Relaxed structures: P63/mmc NiSb(10-10) on I4/mcm W5Si3(100)

5 cells of NiSb(10-10) on 2 of W5Si3(100), with [0001] along [001]; the film is strained by −2.0% and −3.5% in the plane and +2.7% along its normal. The learned potential PET-MAD placed the film on the substrate, for up to three pairs of terminations. DFT then relaxed up to 6 Å on each side of the interface, with the rest of the substrate held and the rest of the film rigid, and the same atoms of each slab alone.

The interface (40 Ni, 40 Sb, 36 Si and 60 W atoms), relaxed in r2SCAN+rVV10:
176
Lattice="4.9253 0 0 0 19.1909 0 0 0 43.2" pbc="T T F"
W 0.003 4.175 7.328
W 2.465 5.421 7.327
W 0.003 13.771 7.328
W 2.465 15.016 7.327
Si 2.465 2.991 7.972
Si 0.006 6.6 7.969
Si 2.465 12.586 7.972
Si 0.006 16.195 7.969
W 0.003 2.219 8.996
W 2.463 7.379 8.997
W 0.003 11.815 8.996
W 2.463 16.975 8.997
Si 1.23 0.002 9.348
Si 3.694 0.003 9.35
Si 1.23 9.598 9.348
Si 3.694 9.598 9.35
W 1.234 4.798 9.714
W 3.696 4.795 9.713
W 1.234 14.394 9.714
W 3.696 14.391 9.713
W 2.462 2.121 10.362
W 0.001 7.479 10.357
W 2.462 11.717 10.362
W 0.001 17.074 10.357
Si 0.002 3.16 11.306
Si 2.467 6.436 11.306
Si 0.002 12.755 11.306
Si 2.467 16.031 11.306
W 4.923 0.663 11.713
W 2.464 8.934 11.71
W 4.923 10.258 11.713
W 2.464 18.529 11.71
W 2.463 4.06 12.308
W 0.002 5.538 12.303
W 2.463 13.655 12.308
W 0.002 15.133 12.303
Si 2.463 1.61 12.823
Si 0 7.986 12.823
Si 2.463 11.205 12.823
Si 0 17.581 12.823
W 0 2.653 13.708
W 2.463 6.943 13.708
W 0 12.248 13.708
W 2.463 16.538 13.708
W 1.231 0 14.433
W 3.694 0 14.433
Si 1.231 4.798 14.433
Si 3.694 4.798 14.433
W 1.231 9.595 14.433
W 3.694 9.595 14.433
Si 1.231 14.393 14.433
Si 3.694 14.393 14.433
W 2.463 2.653 15.158
W 0 6.943 15.158
W 2.463 12.248 15.158
W 0 16.538 15.158
Si 4.92 1.61 16.026
Si 2.468 17.581 16.027
Si 2.463 7.996 16.056
Si 4.925 11.195 16.056
W 4.906 4.062 16.578
W 2.452 5.569 16.573
W 0.01 13.622 16.573
W 2.482 15.129 16.578
W 2.458 0.678 17.116
W 0.001 8.93 17.147
W 2.461 10.261 17.147
W 0.004 18.513 17.116
Si 2.45 3.198 17.56
Si 4.89 6.457 17.603
Si 2.498 12.734 17.603
Si 0.012 15.993 17.56
W 4.892 2.118 18.473
W 2.495 17.072 18.473
W 2.434 7.46 18.562
W 0.028 11.73 18.561
W 1.179 4.807 19.146
W 1.283 14.383 19.146
W 3.653 4.818 19.206
W 3.735 14.371 19.206
Si 1.231 -0.001 19.447
Si 3.694 -0.001 19.453
Si 1.231 9.595 19.506
Si 3.693 9.595 19.47
W 2.428 2.166 19.791
W 0.034 17.023 19.791
W 4.896 7.419 19.993
W 2.49 11.771 19.992
Si 4.889 3.044 20.845
Si 2.499 16.146 20.845
Si 2.385 6.498 20.904
Si 0.075 12.692 20.903
W 2.329 4.021 21.513
W 0.133 15.169 21.514
W 0.026 5.441 21.747
W 2.436 13.748 21.747
Sb 4.192 7.919 22.812
Sb 3.193 11.269 22.811
Ni 2.377 6.134 23.131
Ni 0.085 13.054 23.13
Sb 3.692 19.188 23.373
Sb 3.779 3.828 23.714
Sb 3.607 15.357 23.715
Ni 0.083 5.858 24.367
Ni 2.473 9.494 24.379
Ni 4.913 9.691 24.381
Ni 2.377 13.327 24.366
Ni 2.461 1.935 24.587
Ni 4.924 17.25 24.586
Ni 0.002 1.876 24.686
Ni 2.458 17.309 24.686
Sb 1.266 7.687 25.533
Sb 1.195 11.498 25.534
Sb 1.23 19.188 25.639
Sb 1.263 3.926 25.678
Sb 1.196 15.258 25.678
Sb 3.692 9.592 26.64
Sb 3.735 5.796 26.66
Sb 3.65 13.387 26.661
Sb 3.674 1.915 26.846
Sb 3.711 17.269 26.846
Ni 0.001 3.845 27.946
Ni 0.011 7.705 27.913
Ni 2.468 7.66 27.869
Ni 2.449 11.479 27.914
Ni 4.917 11.523 27.869
Ni 2.459 15.339 27.947
Ni 0.001 0.012 27.964
Ni 2.482 3.883 27.951
Ni 4.903 15.301 27.95
Ni 2.459 19.172 27.964
Sb 1.23 1.916 29.116
Sb 1.23 5.754 29.116
Sb 1.23 9.592 29.116
Sb 1.23 13.43 29.116
Sb 1.23 17.268 29.116
Sb 3.692 3.834 30.213
Sb 3.692 7.672 30.213
Sb 3.692 11.51 30.213
Sb 3.692 15.348 30.213
Sb 3.692 19.187 30.213
Ni 2.466 1.915 31.393
Ni 4.919 1.914 31.391
Ni 2.466 5.754 31.393
Ni 4.919 5.752 31.391
Ni 2.466 9.592 31.393
Ni 4.919 9.59 31.391
Ni 2.466 13.43 31.393
Ni 4.919 13.429 31.391
Ni 2.466 17.268 31.393
Ni 4.919 17.267 31.391
Sb 1.232 3.834 32.532
Sb 1.232 7.672 32.532
Sb 1.232 11.511 32.532
Sb 1.232 15.349 32.532
Sb 1.232 19.187 32.532
Sb 3.693 1.915 33.746
Sb 3.693 5.753 33.746
Sb 3.693 9.591 33.746
Sb 3.693 13.429 33.746
Sb 3.693 17.267 33.746
Ni 0.017 3.833 34.759
Ni 2.44 3.834 34.758
Ni 0.017 7.671 34.759
Ni 2.44 7.672 34.758
Ni 0.017 11.509 34.759
Ni 2.44 11.511 34.758
Ni 0.017 15.347 34.759
Ni 2.44 15.349 34.758
Ni 0.017 19.186 34.759
Ni 2.44 19.187 34.758
Sb 1.23 1.914 35.983
Sb 1.23 5.752 35.983
Sb 1.23 9.59 35.983
Sb 1.23 13.428 35.983
Sb 1.23 17.266 35.983

The strained slab of P63/mmc NiSb(10-10) alone (40 Ni and 40 Sb atoms), relaxed in r2SCAN+rVV10:
80
Lattice="4.9253 0 0 0 19.1909 0 0 0 25.92" pbc="T T F"
Sb 3.689 3.827 6.652
Sb 3.688 7.665 6.652
Sb 3.688 11.504 6.652
Sb 3.688 15.342 6.652
Sb 3.688 19.18 6.652
Ni 2.481 1.909 7.854
Ni 4.895 1.908 7.854
Ni 2.481 5.746 7.854
Ni 4.895 5.747 7.854
Ni 2.481 9.584 7.854
Ni 4.895 9.585 7.854
Ni 2.481 13.423 7.854
Ni 4.895 13.423 7.854
Ni 2.481 17.261 7.854
Ni 4.895 17.261 7.854
Sb 1.225 3.828 8.866
Sb 1.226 7.665 8.866
Sb 1.226 11.504 8.866
Sb 1.226 15.342 8.866
Sb 1.225 19.18 8.866
Sb 3.688 1.909 10.085
Sb 3.688 5.747 10.085
Sb 3.688 9.585 10.085
Sb 3.688 13.423 10.085
Sb 3.688 17.261 10.085
Ni 2.456 3.828 11.231
Ni 4.92 3.828 11.23
Ni 2.456 7.666 11.231
Ni 4.92 7.666 11.231
Ni 2.456 11.504 11.231
Ni 4.92 11.504 11.231
Ni 2.456 15.342 11.23
Ni 4.92 15.342 11.231
Ni 2.455 19.181 11.23
Ni 4.919 19.181 11.231
Sb 1.225 1.909 12.409
Sb 1.225 5.747 12.409
Sb 1.225 9.585 12.409
Sb 1.225 13.423 12.409
Sb 1.225 17.262 12.409
Sb 3.687 3.827 13.507
Sb 3.687 7.665 13.507
Sb 3.687 11.504 13.507
Sb 3.687 15.342 13.507
Sb 3.687 19.18 13.507
Ni 2.461 1.909 14.686
Ni 4.914 1.907 14.684
Ni 2.461 5.747 14.686
Ni 4.914 5.745 14.684
Ni 2.461 9.585 14.686
Ni 4.914 9.584 14.684
Ni 2.461 13.423 14.686
Ni 4.914 13.422 14.684
Ni 2.461 17.262 14.686
Ni 4.914 17.26 14.684
Sb 1.227 3.827 15.825
Sb 1.227 7.666 15.825
Sb 1.227 11.504 15.825
Sb 1.227 15.342 15.825
Sb 1.227 19.18 15.825
Sb 3.688 1.908 17.039
Sb 3.688 5.746 17.039
Sb 3.688 9.584 17.039
Sb 3.688 13.422 17.039
Sb 3.688 17.261 17.039
Ni 0.012 3.826 18.052
Ni 2.435 3.827 18.051
Ni 0.012 7.664 18.052
Ni 2.435 7.666 18.051
Ni 0.012 11.502 18.052
Ni 2.435 11.504 18.051
Ni 0.012 15.341 18.052
Ni 2.435 15.342 18.051
Ni 0.012 19.179 18.052
Ni 2.435 19.18 18.051
Sb 1.225 1.907 19.277
Sb 1.225 5.745 19.277
Sb 1.225 9.583 19.277
Sb 1.225 13.422 19.277
Sb 1.225 17.26 19.277
